Relaxed structures: Pb(111) on Ti2N(101) (anti-rutile structure)

The metal film is strained to fit the substrate, and the learned potential PET-MAD placed it. DFT then relaxed the substrate's upper half and the film's two nearest planes, with the rest of the film rigid.

The strained film alone (32 Pb atoms), relaxed in r2SCAN+rVV10:
32
Lattice="-5.7764 0 0 0 -14.7748 0 0 0 31.0249" pbc="T T F"
Pb -3.275 -13.191 16.791
Pb -0.38 -11.335 16.781
Pb -3.269 -9.499 16.773
Pb -0.383 -7.646 16.807
Pb -3.264 -5.803 16.792
Pb -0.399 -3.947 16.784
Pb -3.277 -2.119 16.773
Pb -0.377 -0.258 16.761
Pb -5.261 -13.177 19.474
Pb -2.378 -11.336 19.505
Pb -5.271 -9.5 19.506
Pb -2.369 -7.64 19.482
Pb -5.26 -5.777 19.512
Pb -2.37 -3.957 19.479
Pb -5.255 -2.09 19.487
Pb -2.368 -0.263 19.509
Pb -1.68 -13.186 22.434
Pb -4.568 -11.339 22.434
Pb -1.68 -9.492 22.434
Pb -4.568 -7.646 22.434
Pb -1.68 -5.799 22.434
Pb -4.568 -3.952 22.434
Pb -1.68 -2.105 22.434
Pb -4.568 -0.258 22.434
Pb -3.606 -13.186 25.295
Pb -0.717 -11.339 25.295
Pb -3.606 -9.493 25.295
Pb -0.717 -7.646 25.295
Pb -3.606 -5.799 25.295
Pb -0.717 -3.952 25.295
Pb -3.606 -2.105 25.295
Pb -0.717 -0.258 25.295

The substrate's slab alone (24 N and 48 Ti atoms), relaxed in r2SCAN+rVV10:
72
Lattice="-5.7764 0 0 0 -14.7748 0 0 0 31.0249" pbc="T T F"
Ti -4.244 -11.367 5.503
Ti -1.361 -10.8 5.5
Ti -4.244 -6.443 5.503
Ti -1.361 -5.875 5.5
Ti -4.244 -1.518 5.503
Ti -1.361 -0.95 5.5
N -3.103 -14.718 5.941
N -0.214 -12.368 5.941
N -3.103 -9.793 5.941
N -0.214 -7.443 5.941
N -3.103 -4.868 5.941
N -0.214 -2.518 5.941
Ti -4.846 -13.869 6.745
Ti -1.957 -13.219 6.743
Ti -4.846 -8.944 6.745
Ti -1.957 -8.294 6.743
Ti -4.846 -4.019 6.745
Ti -1.957 -3.369 6.743
Ti -0.134 -11.336 7.863
Ti -3.022 -10.827 7.863
Ti -0.134 -6.412 7.863
Ti -3.022 -5.902 7.863
Ti -0.134 -1.486 7.863
Ti -3.022 -0.977 7.863
N -4.722 -14.768 8.602
N -1.834 -12.32 8.602
N -4.722 -9.843 8.602
N -1.834 -7.395 8.602
N -4.722 -4.918 8.602
N -1.834 -2.47 8.602
Ti -0.598 -13.774 9.362
Ti -3.486 -13.313 9.362
Ti -0.598 -8.849 9.362
Ti -3.486 -8.388 9.362
Ti -0.598 -3.924 9.362
Ti -3.486 -3.463 9.362
Ti -1.754 -11.331 10.425
Ti -4.642 -10.833 10.425
Ti -1.754 -6.406 10.425
Ti -4.642 -5.908 10.425
Ti -1.754 -1.481 10.425
Ti -4.642 -0.983 10.425
N -3.422 -12.307 11.173
N -0.534 -9.856 11.171
N -3.422 -7.383 11.173
N -0.534 -4.931 11.171
N -3.422 -2.458 11.173
N -0.534 -0.007 11.171
Ti -2.249 -13.817 11.903
Ti -5.137 -13.272 11.903
Ti -2.249 -8.892 11.903
Ti -5.137 -8.347 11.903
Ti -2.249 -3.967 11.903
Ti -5.137 -3.422 11.903
Ti -3.288 -11.422 13.038
Ti -0.4 -10.742 13.037
Ti -3.288 -6.497 13.038
Ti -0.4 -5.817 13.037
Ti -3.288 -1.572 13.038
Ti -0.4 -0.892 13.037
N -5.045 -12.254 13.834
N -2.157 -9.911 13.834
N -5.045 -7.329 13.834
N -2.157 -4.986 13.834
N -5.045 -2.404 13.834
N -2.157 -0.061 13.834
Ti -3.919 -13.844 14.258
Ti -1.034 -13.243 14.257
Ti -3.919 -8.919 14.258
Ti -1.034 -8.319 14.257
Ti -3.919 -3.994 14.258
Ti -1.034 -3.393 14.257

The strained film alone (32 Pb atoms), relaxed in r2SCAN+rVV10:
32
Lattice="-5.7764 0 0 0 -14.7748 0 0 0 31.0249" pbc="T T F"
Pb -3.541 -12.968 16.573
Pb -0.653 -11.121 16.573
Pb -3.541 -9.274 16.573
Pb -0.653 -7.428 16.573
Pb -3.541 -5.581 16.573
Pb -0.653 -3.734 16.573
Pb -3.541 -1.887 16.573
Pb -0.653 -0.04 16.573
Pb -5.513 -12.972 19.301
Pb -2.625 -11.125 19.301
Pb -5.513 -9.278 19.301
Pb -2.625 -7.431 19.301
Pb -5.513 -5.584 19.301
Pb -2.625 -3.737 19.301
Pb -5.513 -1.891 19.301
Pb -2.625 -0.044 19.301
Pb -1.825 -12.968 22.263
Pb -4.713 -11.122 22.263
Pb -1.825 -9.275 22.263
Pb -4.713 -7.428 22.263
Pb -1.825 -5.581 22.263
Pb -4.713 -3.734 22.263
Pb -1.825 -1.887 22.263
Pb -4.713 -0.04 22.263
Pb -3.75 -12.969 25.123
Pb -0.862 -11.122 25.123
Pb -3.75 -9.275 25.123
Pb -0.862 -7.428 25.123
Pb -3.75 -5.581 25.123
Pb -0.862 -3.734 25.123
Pb -3.75 -1.887 25.123
Pb -0.862 -0.04 25.123
